Relaxed structures: Cmcm YGe(001) on Fm-3m K2S(110)

7 cells of YGe(001) on 4 of K2S(110), with [010] along [1-10]; the film is strained by −1.6% and −2.5% in the plane and +1.5% along its normal. The learned potential PET-MAD placed the film on the substrate, for up to three pairs of terminations. DFT then relaxed up to 6 Å on each side of the interface, with the rest of the substrate held and the rest of the film rigid, and the same atoms of each slab alone.

The interface (42 Ge, 56 K, 28 S and 42 Y atoms), relaxed in r2SCAN+rVV10:
168
Lattice="-10.4163 0 0 -5.2082 -14.7309 0 0 0 43.2" pbc="T T F"
K -13.023 -13.021 7.353
K -7.815 -13.021 7.353
K -13.023 -9.074 7.352
K -7.815 -9.074 7.352
K -7.815 -5.655 7.353
K -2.607 -5.655 7.353
K -7.815 -1.709 7.352
K -2.607 -1.709 7.352
S -10.42 -7.367 7.521
S -5.212 -7.367 7.521
S -5.212 -0.001 7.521
S -0.004 -0.001 7.521
S -13.026 -11.048 9.868
S -7.818 -11.048 9.868
S -7.818 -3.683 9.868
S -2.61 -3.683 9.868
K -10.419 -12.871 9.981
K -5.211 -12.871 9.981
K -10.419 -9.226 9.985
K -5.211 -9.226 9.985
K -10.419 -5.505 9.981
K -5.211 -5.505 9.981
K -10.419 -1.86 9.985
K -5.211 -1.86 9.985
K -13.02 -12.889 12.532
K -7.812 -12.889 12.532
K -13.02 -9.207 12.532
K -7.812 -9.207 12.532
S -10.416 -7.365 12.532
S -5.208 -7.365 12.532
K -7.812 -5.524 12.532
K -2.604 -5.524 12.532
K -7.812 -1.841 12.532
K -2.604 -1.841 12.532
S -5.208 0 12.532
S 0 0 12.532
K -10.416 -12.889 15.136
K -5.208 -12.889 15.136
S -13.02 -11.048 15.136
S -7.812 -11.048 15.136
K -10.416 -9.207 15.136
K -5.208 -9.207 15.136
K -10.416 -5.524 15.136
K -5.208 -5.524 15.136
S -7.812 -3.683 15.136
S -2.604 -3.683 15.136
K -10.416 -1.841 15.136
K -5.208 -1.841 15.136
K -13.02 -12.889 17.741
K -7.812 -12.889 17.741
K -13.02 -9.207 17.741
K -7.812 -9.207 17.741
S -10.416 -7.365 17.741
S -5.208 -7.365 17.741
K -7.812 -5.524 17.741
K -2.604 -5.524 17.741
K -7.812 -1.841 17.741
K -2.604 -1.841 17.741
S -5.208 0 17.741
S 0 0 17.741
K -5.192 -12.928 20.327
K -10.404 -12.791 20.292
S -13.031 -11.049 20.345
S -7.784 -11.019 20.279
K -5.151 -9.236 20.28
K -5.148 -5.504 20.286
S -7.78 -3.715 20.278
K -10.408 -1.942 20.302
K -5.179 -1.812 20.319
K -10.459 -9.199 20.429
K -10.455 -5.535 20.428
S -2.613 -3.69 20.35
K -7.705 -9.084 22.731
K -7.702 -5.648 22.732
S -5.137 -7.378 22.826
K -7.665 -1.916 22.849
S -10.327 -14.521 22.858
K -13.075 -13.073 22.885
K -7.687 -12.783 22.885
K -2.665 -1.665 22.91
S -10.327 -0.214 22.87
K -13.108 -9.27 23.102
K -2.687 -5.504 23.1
S -10.305 -7.377 23.233
Y -10.534 -13.873 25.506
Y -5.379 -7.404 25.542
Y -10.53 -0.935 25.504
Y -10.51 -9.289 25.638
Y -10.507 -5.536 25.629
Ge -12.623 -11.553 25.687
Ge -2.203 -3.264 25.684
Ge -7.468 -9.588 25.801
Ge -7.471 -5.239 25.812
Ge -7.497 -13.71 25.865
Y -5.295 -11.64 25.92
Ge -12.819 -7.41 25.903
Y -5.297 -3.189 25.924
Ge -7.489 -1.119 25.862
Ge -11.117 -11.604 27.688
Ge -11.117 -3.211 27.687
Ge -5.893 -13.755 27.78
Y -13.391 -13.707 27.768
Y -8.23 -11.627 27.81
Y -13.42 -9.516 27.805
Ge -5.913 -9.489 27.771
Ge -11.114 -7.409 27.759
Y -8.202 -7.411 27.786
Ge -5.913 -5.33 27.777
Y -3.002 -5.301 27.803
Y -8.231 -3.193 27.813
Ge -5.892 -1.065 27.781
Y -2.975 -1.111 27.77
Y -10.556 -13.711 29.808
Ge -7.697 -13.73 29.837
Ge -12.892 -11.617 29.804
Y -5.344 -11.622 29.813
Y -10.556 -9.514 29.801
Ge -7.698 -9.52 29.826
Y -5.357 -7.411 29.824
Y -10.556 -5.305 29.8
Ge -7.698 -5.301 29.828
Y -5.343 -3.198 29.815
Ge -2.474 -3.203 29.803
Y -10.555 -1.109 29.808
Ge -7.696 -1.09 29.836
Ge -12.913 -7.409 29.855
Y -13.428 -13.723 31.81
Ge -5.903 -13.722 31.786
Ge -11.111 -11.618 31.786
Y -8.219 -11.619 31.81
Y -13.428 -9.514 31.81
Ge -5.903 -9.513 31.786
Ge -11.111 -7.409 31.786
Y -8.219 -7.41 31.81
Ge -5.903 -5.305 31.786
Y -3.011 -5.306 31.81
Ge -11.111 -3.2 31.786
Y -8.219 -3.201 31.81
Ge -5.903 -1.096 31.786
Y -3.011 -1.097 31.81
Y -10.559 -13.724 33.829
Ge -7.663 -13.722 33.848
Ge -12.871 -11.617 33.848
Y -5.351 -11.62 33.829
Y -10.559 -9.515 33.829
Ge -7.663 -9.513 33.848
Ge -12.871 -7.408 33.848
Y -5.351 -7.411 33.829
Y -10.559 -5.307 33.829
Ge -7.663 -5.304 33.848
Y -5.351 -3.202 33.829
Ge -2.455 -3.199 33.848
Y -10.559 -1.098 33.829
Ge -7.663 -1.095 33.848
Y -13.413 -13.723 35.833
Y -8.204 -11.618 35.833
Y -13.413 -9.514 35.833
Y -8.204 -7.41 35.833
Y -2.996 -5.305 35.833
Y -8.204 -3.201 35.833
Y -2.996 -1.096 35.833
Ge -6.107 -13.724 35.868
Ge -11.315 -11.619 35.868
Ge -6.107 -9.515 35.868
Ge -11.315 -7.411 35.868
Ge -6.107 -5.306 35.868
Ge -11.315 -3.202 35.868
Ge -6.107 -1.097 35.868

The strained slab of Cmcm YGe(001) alone (42 Ge and 42 Y atoms), relaxed in r2SCAN+rVV10:
84
Lattice="-10.4163 0 0 -5.2082 -14.7309 0 0 0 24" pbc="T T F"
Ge -7.495 -13.728 6.927
Ge -12.703 -11.623 6.927
Ge -7.494 -9.519 6.927
Ge -12.703 -7.414 6.927
Ge -7.495 -5.31 6.927
Ge -2.286 -3.206 6.927
Ge -7.495 -1.101 6.927
Y -10.589 -13.728 6.986
Y -5.381 -11.624 6.986
Y -10.589 -9.519 6.986
Y -5.381 -7.415 6.986
Y -10.589 -5.311 6.986
Y -5.381 -3.206 6.986
Y -10.589 -1.102 6.986
Ge -5.974 -13.726 8.949
Ge -11.182 -11.621 8.949
Ge -5.974 -9.517 8.949
Ge -11.182 -7.412 8.949
Ge -5.974 -5.308 8.949
Ge -11.182 -3.204 8.949
Ge -5.974 -1.099 8.949
Y -13.471 -13.725 8.973
Y -8.263 -11.621 8.973
Y -13.471 -9.516 8.973
Y -8.263 -7.412 8.973
Y -3.055 -5.308 8.973
Y -8.263 -3.203 8.973
Y -3.055 -1.099 8.973
Y -10.616 -13.726 10.998
Ge -7.758 -13.726 11.014
Ge -12.966 -11.621 11.014
Y -5.408 -11.622 10.998
Y -10.616 -9.518 10.998
Ge -7.758 -9.517 11.014
Ge -12.966 -7.413 11.014
Y -5.408 -7.413 10.998
Y -10.616 -5.309 10.998
Ge -7.758 -5.308 11.014
Y -5.408 -3.204 10.998
Ge -2.55 -3.204 11.014
Y -10.616 -1.1 10.998
Ge -7.758 -1.099 11.014
Y -13.494 -13.726 12.997
Ge -5.97 -13.725 12.974
Ge -11.178 -11.621 12.974
Y -8.286 -11.622 12.997
Y -13.494 -9.517 12.997
Ge -5.97 -9.516 12.974
Ge -11.178 -7.412 12.974
Y -8.286 -7.413 12.997
Ge -5.97 -5.308 12.974
Y -3.078 -5.308 12.997
Ge -11.178 -3.203 12.974
Y -8.286 -3.204 12.997
Ge -5.97 -1.099 12.974
Y -3.078 -1.1 12.997
Y -10.626 -13.727 15.016
Ge -7.73 -13.724 15.036
Ge -12.938 -11.62 15.036
Y -5.418 -11.623 15.016
Y -10.626 -9.518 15.016
Ge -7.73 -9.516 15.036
Ge -12.938 -7.411 15.036
Y -5.418 -7.414 15.016
Y -10.626 -5.309 15.016
Ge -7.73 -5.307 15.036
Y -5.418 -3.205 15.016
Ge -2.522 -3.202 15.036
Y -10.626 -1.101 15.016
Ge -7.73 -1.098 15.036
Y -13.48 -13.726 17.02
Y -8.271 -11.621 17.02
Y -13.479 -9.517 17.02
Y -8.271 -7.413 17.02
Y -3.063 -5.308 17.02
Y -8.271 -3.204 17.02
Y -3.063 -1.099 17.02
Ge -6.174 -13.727 17.055
Ge -11.382 -11.622 17.055
Ge -6.174 -9.518 17.055
Ge -11.382 -7.413 17.055
Ge -6.174 -5.309 17.055
Ge -11.382 -3.205 17.055
Ge -6.174 -1.1 17.055
